Relaxed structures: Pm-3m Mg3NF3(100) on Fd-3m Si(100)

4 cells of Mg3NF3(100) on 5 of Si(100), with [001] along [01-3]; the film is strained by +2.7% and +2.7% in the plane and −1.1% along its normal. The learned potential PET-MAD placed the film on the substrate, for up to three pairs of terminations. DFT then relaxed up to 6 Å on each side of the interface, with the rest of the substrate held and the rest of the film rigid, and the same atoms of each slab alone.

The strained slab of Pm-3m Mg3NF3(100) alone (60 F, 60 Mg and 20 N atoms), relaxed in r2SCAN+rVV10:
140
Lattice="3.8403 7.6806 0 -7.6806 3.8403 0 0 0 32" pbc="T T F"
F -0.3 4.246 6.586
F -4.14 6.166 6.587
F 1.621 8.086 6.586
F -2.22 10.006 6.586
N 0.661 1.366 6.763
Mg -1.26 2.325 6.751
N -3.18 3.286 6.763
Mg 1.618 3.287 6.751
Mg -5.1 4.246 6.751
Mg -2.22 5.206 6.751
N 2.581 5.206 6.763
Mg 0.661 6.167 6.751
N -1.26 7.126 6.763
Mg 3.541 7.126 6.751
Mg -3.181 8.085 6.751
Mg -0.301 9.047 6.751
Mg 0.66 1.365 8.838
F -1.26 2.326 8.833
Mg -3.18 3.286 8.838
F 1.623 3.285 8.833
F -5.099 4.248 8.833
F -2.22 5.206 8.833
Mg 2.58 5.206 8.837
F 0.661 6.167 8.834
Mg -1.26 7.126 8.838
F 3.54 7.126 8.833
F -3.18 8.085 8.833
F -0.299 9.046 8.833
N 0.661 1.366 10.912
Mg -1.259 2.326 10.913
N -3.179 3.286 10.912
Mg 1.622 3.285 10.913
Mg -5.1 4.245 10.913
F -0.299 4.246 10.909
Mg -2.22 5.206 10.913
N 2.581 5.206 10.912
F -4.139 6.166 10.907
Mg 0.66 6.165 10.913
N -1.26 7.126 10.912
Mg 3.54 7.126 10.913
Mg -3.179 8.087 10.913
F 1.621 8.086 10.906
Mg -0.298 9.046 10.913
F -2.219 10.007 10.91
Mg 0.661 1.366 12.986
F -1.259 2.326 12.986
Mg -3.179 3.286 12.986
F 1.621 3.286 12.986
F -5.099 4.246 12.986
F -2.219 5.206 12.986
Mg 2.581 5.206 12.986
F 0.661 6.166 12.986
Mg -1.259 7.126 12.986
F 3.541 7.126 12.986
F -3.179 8.086 12.986
F -0.299 9.046 12.986
N 0.661 1.366 15.054
Mg -1.259 2.326 15.054
N -3.179 3.286 15.054
Mg 1.621 3.286 15.054
Mg -5.099 4.246 15.054
F -0.299 4.246 15.054
Mg -2.219 5.206 15.054
N 2.581 5.206 15.054
F -4.139 6.166 15.054
Mg 0.661 6.166 15.054
N -1.259 7.126 15.054
Mg 3.541 7.126 15.054
Mg -3.179 8.086 15.054
F 1.621 8.086 15.054
Mg -0.299 9.046 15.054
F -2.219 10.007 15.054
Mg 0.661 1.366 17.122
F -1.259 2.326 17.122
Mg -3.179 3.286 17.122
F 1.621 3.286 17.122
F -5.099 4.246 17.122
F -2.219 5.206 17.122
Mg 2.581 5.206 17.122
F 0.661 6.166 17.122
Mg -1.259 7.126 17.122
F 3.541 7.126 17.122
F -3.179 8.086 17.122
F -0.299 9.046 17.122
N 0.661 1.366 19.189
Mg -1.259 2.326 19.189
N -3.179 3.286 19.189
Mg 1.621 3.286 19.189
Mg -5.099 4.246 19.189
F -0.299 4.246 19.189
Mg -2.219 5.206 19.189
N 2.581 5.206 19.189
F -4.139 6.166 19.189
Mg 0.661 6.166 19.189
N -1.259 7.126 19.189
Mg 3.541 7.126 19.189
Mg -3.179 8.086 19.189
F 1.621 8.086 19.189
Mg -0.299 9.046 19.189
F -2.219 10.007 19.189
Mg 0.66 1.365 21.259
F -1.261 2.326 21.26
Mg -3.181 3.285 21.259
F 1.618 3.286 21.26
F -5.102 4.246 21.26
F -2.222 5.206 21.26
Mg 2.58 5.205 21.259
F 0.659 6.166 21.26
Mg -1.26 7.125 21.259
F 3.538 7.126 21.26
F -3.182 8.086 21.26
F -0.302 9.046 21.26
N 0.657 1.365 23.323
Mg -1.265 2.322 23.35
N -3.183 3.285 23.323
Mg -5.105 4.242 23.35
F -0.302 4.246 23.313
N 2.577 5.205 23.323
F -4.142 6.166 23.313
Mg 0.655 6.162 23.35
N -1.263 7.126 23.323
Mg -3.185 8.082 23.35
F 1.619 8.086 23.313
F -2.222 10.007 23.313
Mg 1.614 3.286 23.351
Mg -2.226 5.207 23.351
Mg 3.534 7.127 23.351
Mg -0.306 9.047 23.351
Mg 0.658 1.366 25.35
F -1.266 2.324 25.42
Mg -3.182 3.286 25.35
F 1.613 3.288 25.42
F -5.107 4.244 25.42
F -2.228 5.208 25.42
Mg 2.578 5.206 25.35
F 0.654 6.164 25.42
Mg -1.262 7.126 25.35
F 3.533 7.128 25.42
F -3.187 8.084 25.42
F -0.308 9.048 25.42

The interface (60 F, 10 H, 60 Mg, 20 N and 85 Si atoms), relaxed in r2SCAN+rVV10:
235
Lattice="3.8403 7.6806 0 -7.6806 3.8403 0 0 0 57.6" pbc="T T F"
H -1.918 1.659 6.53
H -5.758 5.5 6.53
H -1.918 5.5 6.53
H 1.923 5.5 6.53
H -1.918 9.34 6.53
H -5.766 3.691 7.68
H -1.926 3.691 7.68
H -5.766 7.531 7.68
H -1.926 7.531 7.68
H 1.915 7.531 7.68
Si -1.921 2.223 7.904
Si -5.761 6.063 7.904
Si -1.92 6.063 7.904
Si 1.92 6.063 7.904
Si -1.921 9.904 7.904
Si -0.001 1.895 9.195
Si -3.842 5.736 9.195
Si -0.001 5.736 9.195
Si -3.842 9.576 9.195
Si -0.001 9.576 9.195
Si -3.84 3.818 10.551
Si 0 3.818 10.551
Si -3.84 7.658 10.551
Si 0 7.658 10.551
Si -3.84 11.498 10.551
Si -5.761 3.842 11.907
Si -1.921 3.842 11.907
Si 1.92 3.842 11.907
Si -1.921 7.683 11.907
Si 1.92 7.683 11.907
Si -1.92 1.92 13.262
Si -5.76 5.76 13.262
Si -1.92 5.76 13.262
Si 1.92 5.76 13.262
Si -1.92 9.601 13.262
Si -3.84 1.92 14.62
Si 0 1.92 14.62
Si -3.84 5.76 14.62
Si 0 5.76 14.62
Si -3.84 9.601 14.62
Si 0 0 15.977
Si -3.84 3.84 15.977
Si 0 3.84 15.977
Si -3.84 7.681 15.977
Si 0 7.681 15.977
Si -5.76 3.84 17.335
Si -1.92 3.84 17.335
Si 1.92 3.84 17.335
Si -1.92 7.681 17.335
Si 1.92 7.681 17.335
Si -1.92 1.92 18.693
Si -5.76 5.76 18.693
Si -1.92 5.76 18.693
Si 1.92 5.76 18.693
Si -1.92 9.601 18.693
Si -3.84 1.92 20.05
Si 0 1.92 20.05
Si -3.84 5.76 20.05
Si 0 5.76 20.05
Si -3.84 9.601 20.05
Si 0 0 21.408
Si -3.84 3.84 21.408
Si 0 3.84 21.408
Si -3.84 7.681 21.408
Si 0 7.681 21.408
Si -5.76 3.84 22.766
Si -1.92 3.84 22.766
Si 1.92 3.84 22.766
Si -1.92 7.681 22.766
Si 1.92 7.681 22.766
Si -1.92 1.92 24.124
Si -5.76 5.76 24.124
Si -1.92 5.76 24.124
Si 1.92 5.76 24.124
Si -1.92 9.601 24.124
Si 0.008 1.843 25.474
Si -3.828 1.957 25.459
Si -0.013 5.682 25.466
Si -3.843 5.827 25.472
Si -3.842 9.585 25.557
Si 0 7.66 26.724
Si -0.022 3.73 26.838
Si -3.782 3.915 26.791
Si -3.816 11.504 26.949
Si -3.872 7.666 26.972
Si -1.92 3.803 28.213
Si -5.648 3.953 28.235
Si -1.852 7.565 28.223
Si 1.85 7.71 28.209
Si -5.844 7.452 28.328
Si 0.99 5.674 28.969
Si -0.96 9.58 28.951
Si -2.546 1.914 29.501
Si -1.283 5.68 29.495
Si -5.255 5.66 29.876
F -6.529 5.121 30.924
F 1.149 4.536 32.143
Mg -2.816 1.714 32.196
F -4.981 2.806 32.163
Mg -6.874 3.573 32.223
Mg -1.098 5.656 32.192
F -0.026 7.532 32.234
Mg -4.646 7.685 32.218
F -3.837 9.46 32.193
F -1.007 0.678 32.291
F -1.939 3.697 32.271
F -2.911 6.662 32.289
Mg -4.814 2.733 34.197
Mg 0.944 4.63 34.179
Mg -0.017 7.521 34.241
Mg -0.99 0.804 34.29
N -2.908 1.766 34.275
F 0.012 2.706 34.288
N -6.729 3.721 34.28
Mg -1.935 3.68 34.253
F -3.884 4.66 34.3
N -0.965 5.599 34.269
F 1.936 6.53 34.317
Mg -2.89 6.555 34.3
N -4.82 7.49 34.275
F -1.971 8.508 34.319
Mg -3.852 9.45 34.313
Mg -5.778 5.606 34.422
Mg -2.922 1.768 36.344
Mg -0.945 5.59 36.343
F -0.971 0.794 36.359
F -4.831 2.729 36.353
Mg -6.729 3.665 36.364
F -1.933 3.681 36.353
F 0.957 4.63 36.35
F -5.776 5.605 36.398
F -2.903 6.564 36.359
Mg -4.826 7.544 36.364
F -0.014 7.519 36.355
F -3.857 9.442 36.35
Mg -0.976 0.802 38.43
N -2.896 1.762 38.43
Mg -4.816 2.722 38.43
F -0.015 2.722 38.43
N -6.736 3.682 38.43
Mg -1.936 3.682 38.43
F -3.856 4.642 38.43
Mg 0.945 4.642 38.43
Mg -5.776 5.602 38.43
N -0.976 5.602 38.43
Mg -2.896 6.562 38.43
F 1.905 6.562 38.43
N -4.816 7.522 38.43
Mg -0.015 7.522 38.43
F -1.936 8.482 38.43
Mg -3.856 9.442 38.43
F -0.976 0.802 40.498
Mg -2.896 1.762 40.498
F -4.816 2.722 40.498
Mg -6.736 3.682 40.498
F -1.936 3.682 40.498
F 0.945 4.642 40.498
F -5.776 5.602 40.498
Mg -0.976 5.602 40.498
F -2.896 6.562 40.498
Mg -4.816 7.522 40.498
F -0.015 7.522 40.498
F -3.856 9.442 40.498
Mg -0.976 0.802 42.566
N -2.896 1.762 42.566
Mg -4.816 2.722 42.566
F -0.015 2.722 42.566
N -6.736 3.682 42.566
Mg -1.936 3.682 42.566
F -3.856 4.642 42.566
Mg 0.945 4.642 42.566
Mg -5.776 5.602 42.566
N -0.976 5.602 42.566
Mg -2.896 6.562 42.566
F 1.905 6.562 42.566
N -4.816 7.522 42.566
Mg -0.015 7.522 42.566
F -1.936 8.482 42.566
Mg -3.856 9.442 42.566
F -0.976 0.802 44.633
Mg -2.896 1.762 44.633
F -4.816 2.722 44.633
Mg -6.736 3.682 44.633
F -1.936 3.682 44.633
F 0.945 4.642 44.633
F -5.776 5.602 44.633
Mg -0.976 5.602 44.633
F -2.896 6.562 44.633
Mg -4.816 7.522 44.633
F -0.015 7.522 44.633
F -3.856 9.442 44.633
Mg -0.977 0.8 46.708
N -2.896 1.762 46.7
Mg -4.818 2.721 46.708
F -0.017 2.722 46.698
N -6.736 3.682 46.7
Mg -1.935 3.681 46.709
F -3.857 4.642 46.698
Mg 0.943 4.641 46.708
Mg -5.776 5.601 46.709
N -0.976 5.602 46.7
Mg -2.897 6.561 46.708
F 1.903 6.562 46.698
N -4.816 7.522 46.7
Mg -0.015 7.521 46.709
F -1.937 8.482 46.698
Mg -3.856 9.441 46.709
F -0.978 0.799 48.778
Mg -2.902 1.761 48.783
F -4.818 2.719 48.778
Mg -6.743 3.682 48.783
F -1.939 3.682 48.778
F 0.942 4.639 48.778
F -5.779 5.603 48.778
Mg -0.982 5.602 48.783
F -2.898 6.559 48.778
Mg -4.822 7.522 48.783
F -0.019 7.523 48.778
F -3.859 9.443 48.778
Mg -0.982 0.8 50.876
N -2.901 1.761 50.857
Mg -4.822 2.72 50.876
N -6.741 3.681 50.857
Mg -1.941 3.681 50.876
Mg 0.939 4.641 50.876
Mg -5.782 5.601 50.876
N -0.981 5.601 50.857
Mg -2.902 6.561 50.876
N -4.821 7.521 50.857
Mg -0.021 7.521 50.876
Mg -3.861 9.441 50.876
F -0.02 2.72 51.048
F -3.861 4.64 51.048
F 1.9 6.56 51.048
F -1.94 8.48 51.048

The strained slab of Pm-3m Mg3NF3(100) alone (60 F, 60 Mg and 20 N atoms), relaxed in r2SCAN+rVV10:
140
Lattice="3.8403 7.6806 0 -7.6806 3.8403 0 0 0 32" pbc="T T F"
F -0.998 0.708 6.562
F -4.839 2.628 6.562
F -1.957 3.587 6.562
F 0.922 4.549 6.562
F -5.798 5.507 6.562
F -2.919 6.469 6.562
F -0.037 7.427 6.562
F -3.877 9.347 6.562
Mg -2.919 1.667 6.655
Mg -6.76 3.587 6.655
Mg -0.999 5.507 6.655
Mg -4.839 7.427 6.655
Mg -0.998 0.707 8.649
Mg -4.839 2.627 8.649
Mg -1.958 3.587 8.649
Mg 0.922 4.547 8.649
Mg -5.799 5.508 8.649
Mg -2.918 6.467 8.649
Mg -0.038 7.428 8.649
Mg -3.879 9.348 8.649
N -2.918 1.667 8.671
F -0.038 2.627 8.674
N -6.758 3.587 8.671
F -3.878 4.548 8.674
N -0.998 5.508 8.671
F 1.882 6.468 8.674
N -4.838 7.428 8.671
F -1.958 8.388 8.674
F -0.997 0.707 10.73
Mg -2.918 1.667 10.738
F -4.837 2.627 10.73
Mg -6.758 3.588 10.738
F -1.957 3.588 10.73
F 0.923 4.548 10.73
F -5.798 5.508 10.73
Mg -0.997 5.508 10.738
F -2.917 6.468 10.73
Mg -4.838 7.428 10.738
F -0.037 7.428 10.73
F -3.877 9.348 10.73
Mg -0.996 0.708 12.807
N -2.916 1.668 12.807
Mg -4.836 2.628 12.807
F -0.036 2.628 12.807
N -6.756 3.588 12.807
Mg -1.956 3.588 12.807
F -3.876 4.548 12.807
Mg 0.924 4.548 12.807
Mg -5.796 5.508 12.807
N -0.996 5.508 12.807
Mg -2.916 6.468 12.807
F 1.884 6.468 12.807
N -4.836 7.428 12.807
Mg -0.036 7.428 12.807
F -1.956 8.388 12.807
Mg -3.876 9.348 12.807
F -0.996 0.708 14.875
Mg -2.916 1.668 14.875
F -4.836 2.628 14.875
Mg -6.756 3.588 14.875
F -1.956 3.588 14.875
F 0.924 4.548 14.875
F -5.796 5.508 14.875
Mg -0.996 5.508 14.875
F -2.916 6.468 14.875
Mg -4.836 7.428 14.875
F -0.036 7.428 14.875
F -3.876 9.348 14.875
Mg -0.996 0.708 16.942
N -2.916 1.668 16.942
Mg -4.836 2.628 16.942
F -0.036 2.628 16.942
N -6.756 3.588 16.942
Mg -1.956 3.588 16.942
F -3.876 4.548 16.942
Mg 0.924 4.548 16.942
Mg -5.796 5.508 16.942
N -0.996 5.508 16.942
Mg -2.916 6.468 16.942
F 1.884 6.468 16.942
N -4.836 7.428 16.942
Mg -0.036 7.428 16.942
F -1.956 8.388 16.942
Mg -3.876 9.348 16.942
F -0.996 0.708 19.01
Mg -2.916 1.668 19.01
F -4.836 2.628 19.01
Mg -6.756 3.588 19.01
F -1.956 3.588 19.01
F 0.924 4.548 19.01
F -5.796 5.508 19.01
Mg -0.996 5.508 19.01
F -2.916 6.468 19.01
Mg -4.836 7.428 19.01
F -0.036 7.428 19.01
F -3.876 9.348 19.01
Mg -0.998 0.706 21.085
N -2.916 1.668 21.077
Mg -4.838 2.626 21.085
F -0.037 2.628 21.075
N -6.756 3.588 21.077
Mg -1.956 3.587 21.086
F -3.877 4.548 21.075
Mg 0.923 4.546 21.085
Mg -5.796 5.507 21.086
N -0.996 5.508 21.077
Mg -2.918 6.467 21.085
F 1.883 6.468 21.075
N -4.836 7.428 21.077
Mg -0.036 7.427 21.086
F -1.957 8.388 21.075
Mg -3.876 9.347 21.086
F -0.998 0.704 23.155
Mg -2.923 1.667 23.16
F -4.838 2.624 23.155
Mg -6.763 3.587 23.16
F -1.959 3.588 23.154
F 0.922 4.545 23.155
F -5.8 5.508 23.154
Mg -1.003 5.508 23.16
F -2.918 6.465 23.155
Mg -4.843 7.428 23.16
F -0.039 7.428 23.154
F -3.879 9.349 23.154
N -2.921 1.667 25.233
N -6.762 3.587 25.233
N -1.001 5.507 25.233
N -4.842 7.427 25.233
Mg -1.002 0.706 25.253
Mg -4.842 2.626 25.253
Mg -1.962 3.587 25.253
Mg 0.918 4.546 25.253
Mg -5.802 5.507 25.253
Mg -2.922 6.466 25.253
Mg -0.041 7.427 25.253
Mg -3.882 9.347 25.253
F -0.041 2.626 25.424
F -3.881 4.546 25.424
F 1.88 6.466 25.424
F -1.961 8.386 25.424
